Relaxed surfaces of GeTi3O8 (Cmmm)

Miller indices refer to the conventional cell with roughly a = 6.4 Å, b = 6.4 Å, c = 5.8 Å. A slab's termination, or an adsorbate's site, needn't be the most stable one. Unless it was free, the lattice is the bulk crystal's, which may come from another functional.

A (100) slab (3 Ge, 24 O and 9 Ti atoms), relaxed in r2SCAN:
36
Lattice="5.8781 0 0 0 6.4401 0 0 0 23.7104" pbc="T T F"
O 0 0 7.435
O 2.939 0 7.439
Ti 1.46 0 8.515
Ti 4.418 0 8.515
O 1.412 2.042 8.473
O 4.466 2.042 8.473
O 1.412 4.398 8.473
O 4.466 4.398 8.473
Ge 0 3.22 8.751
Ti 2.939 3.22 8.764
O 2.939 0 9.937
O 0 0 9.988
O 0 3.22 10.568
O 2.939 3.22 10.571
Ge 0 0 11.855
Ti 2.939 0 11.855
O 1.44 1.3 11.855
O 4.439 1.3 11.855
Ti 1.44 3.22 11.855
Ti 4.438 3.22 11.855
O 1.44 5.14 11.855
O 4.439 5.14 11.855
O 0 3.22 13.142
O 2.939 3.22 13.14
O 0 0 13.722
O 2.939 0 13.774
Ti 2.939 3.22 14.946
Ge 0 3.22 14.96
Ti 1.46 0 15.195
Ti 4.418 0 15.195
O 1.412 2.042 15.237
O 4.466 2.042 15.237
O 1.412 4.398 15.237
O 4.466 4.398 15.237
O 0 0 16.275
O 2.939 0 16.272

A (100) slab with CO added as an adsorbate (1 C, 6 Ge, 49 O and 18 Ti atoms), relaxed in r2SCAN with the first 44 atoms held:
74
Lattice="5.8781 6.4401 0 -5.8781 6.4401 0 0 0 23.7104" pbc="T T F"
O 0 0 6.185
O -2.939 6.44 6.189
O 0 6.44 6.185
O 2.939 6.44 6.189
O -1.412 2.042 7.223
O 1.412 2.042 7.223
O -1.412 4.398 7.223
O 1.412 4.398 7.223
O -1.412 8.483 7.223
O 1.412 8.483 7.223
O -1.412 10.838 7.223
O 1.412 10.838 7.223
Ti -4.418 6.44 7.265
Ti -1.46 6.44 7.265
Ti 1.46 6.44 7.265
Ti 4.418 6.44 7.265
Ti -2.939 3.22 7.514
Ge 0 3.22 7.501
Ti 2.939 3.22 7.514
Ge 0 9.66 7.501
O 0 0 8.738
O -2.939 6.44 8.687
O 0 6.44 8.738
O 2.939 6.44 8.687
O -2.939 3.22 9.321
O 0 3.22 9.318
O 2.939 3.22 9.321
O 0 9.66 9.318
Ge 0 0 10.605
Ti -1.44 3.22 10.605
Ti 1.44 3.22 10.605
O -4.439 5.14 10.605
O -1.44 5.14 10.605
O 1.44 5.14 10.605
O 4.439 5.14 10.605
Ti -2.939 6.44 10.605
Ge 0 6.44 10.605
Ti 2.939 6.44 10.605
O -4.439 7.74 10.605
O -1.44 7.74 10.605
O 1.44 7.74 10.605
O 4.439 7.74 10.605
Ti -1.44 9.66 10.605
Ti 1.44 9.66 10.605
O -2.939 3.22 11.89
O -0.01 3.221 11.885
O 2.939 3.22 11.896
O 0.01 9.661 11.886
O 0 -0.001 12.475
O -2.939 6.423 12.528
O 0 6.439 12.475
O 2.939 6.454 12.529
Ti -2.939 3.221 13.692
Ge -0.012 3.22 13.694
Ge 0.012 9.66 13.694
Ti 2.939 3.222 13.752
Ti -4.419 6.445 13.94
Ti -1.459 6.445 13.939
Ti 1.459 6.437 13.941
Ti 4.419 6.437 13.941
O -1.42 2.04 13.992
O 1.389 2.038 13.958
O -1.42 4.4 13.993
O 1.39 4.401 13.962
O -1.389 8.478 13.959
O 1.42 8.48 13.992
O -1.39 10.841 13.962
O 1.419 10.84 13.993
O 0 0.001 15.027
O -0.001 6.442 15.027
O 2.939 6.399 15.027
O -2.939 6.489 15.026
C -2.949 9.627 16.146
O -2.963 9.593 17.265

A (100) slab with CO added as an adsorbate (1 C, 6 Ge, 49 O and 18 Ti atoms), relaxed in r2SCAN with the first 44 atoms held:
74
Lattice="5.8781 6.4401 0 -5.8781 6.4401 0 0 0 23.7104" pbc="T T F"
O 0 0 6.185
O -2.939 6.44 6.189
O 0 6.44 6.185
O 2.939 6.44 6.189
O -1.412 2.042 7.223
O 1.412 2.042 7.223
O -1.412 4.398 7.223
O 1.412 4.398 7.223
O -1.412 8.483 7.223
O 1.412 8.483 7.223
O -1.412 10.838 7.223
O 1.412 10.838 7.223
Ti -4.418 6.44 7.265
Ti -1.46 6.44 7.265
Ti 1.46 6.44 7.265
Ti 4.418 6.44 7.265
Ti -2.939 3.22 7.514
Ge 0 3.22 7.501
Ti 2.939 3.22 7.514
Ge 0 9.66 7.501
O 0 0 8.738
O -2.939 6.44 8.687
O 0 6.44 8.738
O 2.939 6.44 8.687
O -2.939 3.22 9.321
O 0 3.22 9.318
O 2.939 3.22 9.321
O 0 9.66 9.318
Ge 0 0 10.605
Ti -1.44 3.22 10.605
Ti 1.44 3.22 10.605
O -4.439 5.14 10.605
O -1.44 5.14 10.605
O 1.44 5.14 10.605
O 4.439 5.14 10.605
Ti -2.939 6.44 10.605
Ge 0 6.44 10.605
Ti 2.939 6.44 10.605
O -4.439 7.74 10.605
O -1.44 7.74 10.605
O 1.44 7.74 10.605
O 4.439 7.74 10.605
Ti -1.44 9.66 10.605
Ti 1.44 9.66 10.605
O -2.964 3.295 11.835
O 2.964 3.295 11.834
O 0 3.201 11.943
O 0 9.665 11.891
O -2.916 6.311 12.541
O 2.917 6.312 12.541
O 0 6.428 12.512
O 0 12.868 12.487
Ti -2.947 3.285 13.67
Ti 2.946 3.285 13.67
O -4.097 8.366 13.738
O 4.099 8.367 13.739
Ge 0 9.654 13.725
Ti -4.283 6.432 13.806
Ti 4.283 6.433 13.807
Ge -0.001 3.2 13.857
O -1.432 4.376 14.032
O 1.431 4.376 14.031
Ti -1.426 6.455 14
Ti 1.427 6.455 13.999
O -1.393 8.474 13.982
O 1.393 8.474 13.982
O -1.342 10.881 14.047
O 1.342 10.881 14.047
O -2.947 6.39 15.029
O 2.947 6.389 15.029
O 0.001 0.604 15.071
O 0 6.413 15.099
C 0.01 1.876 15.475
O 0.028 2.282 16.59

A (100) slab with CO added as an adsorbate (1 C, 6 Ge, 49 O and 18 Ti atoms), relaxed in r2SCAN with the first 44 atoms held:
74
Lattice="5.8781 6.4401 0 -5.8781 6.4401 0 0 0 23.7104" pbc="T T F"
O 0 0 6.185
O -2.939 6.44 6.189
O 0 6.44 6.185
O 2.939 6.44 6.189
O -1.412 2.042 7.223
O 1.412 2.042 7.223
O -1.412 4.398 7.223
O 1.412 4.398 7.223
O -1.412 8.483 7.223
O 1.412 8.483 7.223
O -1.412 10.838 7.223
O 1.412 10.838 7.223
Ti -4.418 6.44 7.265
Ti -1.46 6.44 7.265
Ti 1.46 6.44 7.265
Ti 4.418 6.44 7.265
Ti -2.939 3.22 7.514
Ge 0 3.22 7.501
Ti 2.939 3.22 7.514
Ge 0 9.66 7.501
O 0 0 8.738
O -2.939 6.44 8.687
O 0 6.44 8.738
O 2.939 6.44 8.687
O -2.939 3.22 9.321
O 0 3.22 9.318
O 2.939 3.22 9.321
O 0 9.66 9.318
Ge 0 0 10.605
Ti -1.44 3.22 10.605
Ti 1.44 3.22 10.605
O -4.439 5.14 10.605
O -1.44 5.14 10.605
O 1.44 5.14 10.605
O 4.439 5.14 10.605
Ti -2.939 6.44 10.605
Ge 0 6.44 10.605
Ti 2.939 6.44 10.605
O -4.439 7.74 10.605
O -1.44 7.74 10.605
O 1.44 7.74 10.605
O 4.439 7.74 10.605
Ti -1.44 9.66 10.605
Ti 1.44 9.66 10.605
O 0 3.22 11.907
O -2.93 9.658 11.877
O 0 9.661 11.894
O 2.93 9.658 11.876
O -2.94 6.444 12.527
O -0.001 6.448 12.474
O 2.939 6.445 12.527
O -0.001 12.873 12.475
Ti -2.935 9.65 13.677
Ge 0.001 9.665 13.71
Ti 2.938 9.651 13.677
Ge 0.001 3.225 13.768
Ti -4.41 6.436 13.94
Ti -1.457 6.44 13.938
Ti 1.468 6.441 13.94
Ti 4.421 6.436 13.939
O -1.434 2.037 13.958
O 1.437 2.037 13.959
O -1.44 4.406 13.953
O 1.442 4.406 13.953
O -1.404 8.482 13.994
O 1.407 8.482 13.994
O -1.408 10.84 13.993
O 1.411 10.841 13.993
O 0.002 0.038 15.029
O -2.936 6.444 15.026
O 0.002 6.398 15.029
O 2.941 6.443 15.026
C 0.007 3.259 16.128
O 0.019 3.296 17.248

A (100) slab with CO added as an adsorbate (1 C, 6 Ge, 49 O and 18 Ti atoms), relaxed in r2SCAN with the first 44 atoms held:
74
Lattice="5.8781 6.4401 0 -5.8781 6.4401 0 0 0 23.7104" pbc="T T F"
O 0 0 6.185
O -2.939 6.44 6.189
O 0 6.44 6.185
O 2.939 6.44 6.189
O -1.412 2.042 7.223
O 1.412 2.042 7.223
O -1.412 4.398 7.223
O 1.412 4.398 7.223
O -1.412 8.483 7.223
O 1.412 8.483 7.223
O -1.412 10.838 7.223
O 1.412 10.838 7.223
Ti -4.418 6.44 7.265
Ti -1.46 6.44 7.265
Ti 1.46 6.44 7.265
Ti 4.418 6.44 7.265
Ti -2.939 3.22 7.514
Ge 0 3.22 7.501
Ti 2.939 3.22 7.514
Ge 0 9.66 7.501
O 0 0 8.738
O -2.939 6.44 8.687
O 0 6.44 8.738
O 2.939 6.44 8.687
O -2.939 3.22 9.321
O 0 3.22 9.318
O 2.939 3.22 9.321
O 0 9.66 9.318
Ge 0 0 10.605
Ti -1.44 3.22 10.605
Ti 1.44 3.22 10.605
O -4.439 5.14 10.605
O -1.44 5.14 10.605
O 1.44 5.14 10.605
O 4.439 5.14 10.605
Ti -2.939 6.44 10.605
Ge 0 6.44 10.605
Ti 2.939 6.44 10.605
O -4.439 7.74 10.605
O -1.44 7.74 10.605
O 1.44 7.74 10.605
O 4.439 7.74 10.605
Ti -1.44 9.66 10.605
Ti 1.44 9.66 10.605
O -2.939 3.22 11.888
O -0.006 3.22 11.887
O 2.939 3.22 11.9
O 0.005 9.66 11.887
O 0 0 12.473
O -2.939 6.432 12.526
O 0 6.44 12.473
O 2.939 6.448 12.526
Ti -2.939 3.219 13.693
Ge -0.005 3.219 13.7
Ti 2.939 3.219 13.726
Ge 0.006 9.66 13.7
Ti -4.418 6.443 13.942
Ti -1.46 6.443 13.942
Ti 1.46 6.436 13.942
Ti 4.419 6.436 13.942
O -1.416 2.041 13.989
O 1.4 2.039 13.968
O -1.416 4.398 13.989
O 1.4 4.399 13.968
O -1.4 8.479 13.968
O 1.416 8.481 13.989
O -1.4 10.839 13.968
O 1.416 10.838 13.989
O 0 0 15.027
O 0 6.439 15.027
O 2.939 6.418 15.023
O -2.939 6.461 15.024
O -2.942 9.649 16.217
C -2.954 9.629 17.347

A (100) slab with CO added as an adsorbate (1 C, 6 Ge, 49 O and 18 Ti atoms), relaxed in r2SCAN with the first 44 atoms held:
74
Lattice="5.8781 6.4401 0 -5.8781 6.4401 0 0 0 23.7104" pbc="T T F"
O 0 0 6.185
O -2.939 6.44 6.189
O 0 6.44 6.185
O 2.939 6.44 6.189
O -1.412 2.042 7.223
O 1.412 2.042 7.223
O -1.412 4.398 7.223
O 1.412 4.398 7.223
O -1.412 8.483 7.223
O 1.412 8.483 7.223
O -1.412 10.838 7.223
O 1.412 10.838 7.223
Ti -4.418 6.44 7.265
Ti -1.46 6.44 7.265
Ti 1.46 6.44 7.265
Ti 4.418 6.44 7.265
Ti -2.939 3.22 7.514
Ge 0 3.22 7.501
Ti 2.939 3.22 7.514
Ge 0 9.66 7.501
O 0 0 8.738
O -2.939 6.44 8.687
O 0 6.44 8.738
O 2.939 6.44 8.687
O -2.939 3.22 9.321
O 0 3.22 9.318
O 2.939 3.22 9.321
O 0 9.66 9.318
Ge 0 0 10.605
Ti -1.44 3.22 10.605
Ti 1.44 3.22 10.605
O -4.439 5.14 10.605
O -1.44 5.14 10.605
O 1.44 5.14 10.605
O 4.439 5.14 10.605
Ti -2.939 6.44 10.605
Ge 0 6.44 10.605
Ti 2.939 6.44 10.605
O -4.439 7.74 10.605
O -1.44 7.74 10.605
O 1.44 7.74 10.605
O 4.439 7.74 10.605
Ti -1.44 9.66 10.605
Ti 1.44 9.66 10.605
O 2.939 3.224 11.921
O 2.939 9.656 11.922
O 0.001 3.218 11.951
O -0.001 9.66 11.953
O 0.051 6.442 12.496
O 5.828 6.442 12.502
O -2.94 6.442 12.734
O 2.936 6.441 12.694
Ti -2.94 3.232 13.704
Ti -4.62 6.441 13.736
Ti -1.269 6.437 13.716
Ti -2.94 9.657 13.703
Ge 0.001 3.219 13.758
Ge -0.001 9.662 13.759
O 1.439 1.986 14.022
O -1.433 4.455 14.011
O -1.44 8.428 14.026
O 1.435 10.897 14.015
O -1.421 2.039 14.084
O 1.417 4.404 14.083
Ti 1.532 6.443 14.101
Ti 4.338 6.443 14.097
O 1.418 8.479 14.083
O -1.422 10.846 14.082
O -5.838 6.443 15.061
O -0.053 6.444 15.063
O 2.934 6.442 15.245
O -2.863 6.418 15.663
C -2.393 6.701 16.698
O -1.957 6.975 17.725

A (100) slab (6 Ge, 48 O and 18 Ti atoms), relaxed in r2SCAN with the first 44 atoms held:
72
Lattice="5.8781 6.4401 0 -5.8781 6.4401 0 0 0 23.7104" pbc="T T F"
O 0 0 6.185
O -2.939 6.44 6.189
O 0 6.44 6.185
O 2.939 6.44 6.189
O -1.412 2.042 7.223
O 1.412 2.042 7.223
O -1.412 4.398 7.223
O 1.412 4.398 7.223
O -1.412 8.483 7.223
O 1.412 8.483 7.223
O -1.412 10.838 7.223
O 1.412 10.838 7.223
Ti -4.418 6.44 7.265
Ti -1.46 6.44 7.265
Ti 1.46 6.44 7.265
Ti 4.418 6.44 7.265
Ti -2.939 3.22 7.514
Ge 0 3.22 7.501
Ti 2.939 3.22 7.514
Ge 0 9.66 7.501
O 0 0 8.738
O -2.939 6.44 8.687
O 0 6.44 8.738
O 2.939 6.44 8.687
O -2.939 3.22 9.321
O 0 3.22 9.318
O 2.939 3.22 9.321
O 0 9.66 9.318
Ge 0 0 10.605
Ti -1.44 3.22 10.605
Ti 1.44 3.22 10.605
O -4.439 5.14 10.605
O -1.44 5.14 10.605
O 1.44 5.14 10.605
O 4.439 5.14 10.605
Ti -2.939 6.44 10.605
Ge 0 6.44 10.605
Ti 2.939 6.44 10.605
O -4.439 7.74 10.605
O -1.44 7.74 10.605
O 1.44 7.74 10.605
O 4.439 7.74 10.605
Ti -1.44 9.66 10.605
Ti 1.44 9.66 10.605
O -2.939 3.22 11.889
O 0 3.22 11.892
O 2.939 3.22 11.89
O 0 9.66 11.892
O 0 0 12.473
O -2.939 6.439 12.524
O 0 6.44 12.473
O 2.939 6.439 12.524
Ti -2.939 3.222 13.696
Ge 0 3.219 13.71
Ti 2.939 3.222 13.697
Ge 0 9.659 13.71
Ti -4.418 6.44 13.945
Ti -1.46 6.44 13.945
Ti 1.46 6.44 13.945
Ti 4.418 6.44 13.945
O -1.413 2.042 13.987
O 1.413 2.042 13.988
O -1.412 4.397 13.987
O 1.412 4.397 13.989
O -1.413 8.482 13.989
O 1.413 8.482 13.987
O -1.412 10.837 13.989
O 1.412 10.837 13.987
O 0 0 15.025
O -2.939 6.439 15.022
O 0 6.44 15.025
O 2.939 6.439 15.022

A (100) slab (6 Ge, 48 O and 18 Ti atoms), relaxed in HSE06+D4 with the first 44 atoms held:
72
Lattice="5.8781 6.4401 0 -5.8781 6.4401 0 0 0 23.7104" pbc="T T F"
O 0 0 6.185
O -2.939 6.44 6.189
O 0 6.44 6.185
O 2.939 6.44 6.189
O -1.412 2.042 7.223
O 1.412 2.042 7.223
O -1.412 4.398 7.223
O 1.412 4.398 7.223
O -1.412 8.483 7.223
O 1.412 8.483 7.223
O -1.412 10.838 7.223
O 1.412 10.838 7.223
Ti -4.418 6.44 7.265
Ti -1.46 6.44 7.265
Ti 1.46 6.44 7.265
Ti 4.418 6.44 7.265
Ti -2.939 3.22 7.514
Ge 0 3.22 7.501
Ti 2.939 3.22 7.514
Ge 0 9.66 7.501
O 0 0 8.738
O -2.939 6.44 8.687
O 0 6.44 8.738
O 2.939 6.44 8.687
O -2.939 3.22 9.321
O 0 3.22 9.318
O 2.939 3.22 9.321
O 0 9.66 9.318
Ge 0 0 10.605
Ti -1.44 3.22 10.605
Ti 1.44 3.22 10.605
O -4.439 5.14 10.605
O -1.44 5.14 10.605
O 1.44 5.14 10.605
O 4.439 5.14 10.605
Ti -2.939 6.44 10.605
Ge 0 6.44 10.605
Ti 2.939 6.44 10.605
O -4.439 7.74 10.605
O -1.44 7.74 10.605
O 1.44 7.74 10.605
O 4.439 7.74 10.605
Ti -1.44 9.66 10.605
Ti 1.44 9.66 10.605
O -2.939 3.22 11.871
O 0 3.22 11.865
O 2.939 3.22 11.871
O 0 9.66 11.865
O 0 0 12.461
O -2.939 6.44 12.503
O 0 6.44 12.461
O 2.939 6.44 12.503
Ti -2.939 3.22 13.664
Ge 0 3.22 13.675
Ti 2.939 3.22 13.664
Ge 0 9.66 13.675
O -1.416 2.047 13.945
O 1.416 2.047 13.945
O -1.416 4.393 13.945
O 1.416 4.393 13.945
Ti -4.419 6.44 13.909
Ti -1.459 6.44 13.909
Ti 1.459 6.44 13.909
Ti 4.419 6.44 13.909
O -1.416 8.487 13.945
O 1.416 8.487 13.945
O -1.416 10.833 13.945
O 1.416 10.833 13.945
O 0 0 14.974
O -2.939 6.44 14.969
O 0 6.44 14.974
O 2.939 6.44 14.969

A (100) slab with CO added as an adsorbate (1 C, 6 Ge, 49 O and 18 Ti atoms), relaxed in HSE06+D4 with the first 44 atoms held:
74
Lattice="5.8781 6.4401 0 -5.8781 6.4401 0 0 0 23.7104" pbc="T T F"
O 0 0 6.185
O -2.939 6.44 6.189
O 0 6.44 6.185
O 2.939 6.44 6.189
O -1.412 2.042 7.223
O 1.412 2.042 7.223
O -1.412 4.398 7.223
O 1.412 4.398 7.223
O -1.412 8.483 7.223
O 1.412 8.483 7.223
O -1.412 10.838 7.223
O 1.412 10.838 7.223
Ti -4.418 6.44 7.265
Ti -1.46 6.44 7.265
Ti 1.46 6.44 7.265
Ti 4.418 6.44 7.265
Ti -2.939 3.22 7.514
Ge 0 3.22 7.501
Ti 2.939 3.22 7.514
Ge 0 9.66 7.501
O 0 0 8.738
O -2.939 6.44 8.687
O 0 6.44 8.738
O 2.939 6.44 8.687
O -2.939 3.22 9.321
O 0 3.22 9.318
O 2.939 3.22 9.321
O 0 9.66 9.318
Ge 0 0 10.605
Ti -1.44 3.22 10.605
Ti 1.44 3.22 10.605
O -4.439 5.14 10.605
O -1.44 5.14 10.605
O 1.44 5.14 10.605
O 4.439 5.14 10.605
Ti -2.939 6.44 10.605
Ge 0 6.44 10.605
Ti 2.939 6.44 10.605
O -4.439 7.74 10.605
O -1.44 7.74 10.605
O 1.44 7.74 10.605
O 4.439 7.74 10.605
Ti -1.44 9.66 10.605
Ti 1.44 9.66 10.605
O -2.939 3.221 11.871
O -0.01 3.22 11.86
O 2.939 3.22 11.875
O 0.01 9.66 11.86
O 0 0 12.463
O -2.939 6.426 12.509
O 0 6.44 12.463
O 2.939 6.452 12.508
Ti -2.939 3.222 13.662
Ge -0.01 3.221 13.663
Ti 2.939 3.223 13.715
Ge 0.01 9.661 13.663
O 1.396 2.044 13.924
O 1.395 4.398 13.921
Ti -4.42 6.446 13.905
Ti -1.458 6.445 13.905
Ti 1.458 6.436 13.904
Ti 4.42 6.436 13.904
O -1.396 8.484 13.924
O -1.395 10.838 13.921
O -1.422 2.045 13.951
O -1.423 4.395 13.953
O 1.423 8.485 13.951
O 1.423 10.835 13.953
O 0.001 6.44 14.976
O 2.939 6.399 14.973
O 5.878 6.439 14.976
O -2.939 6.481 14.974
C 2.938 3.224 16.118
O -2.947 9.649 17.233
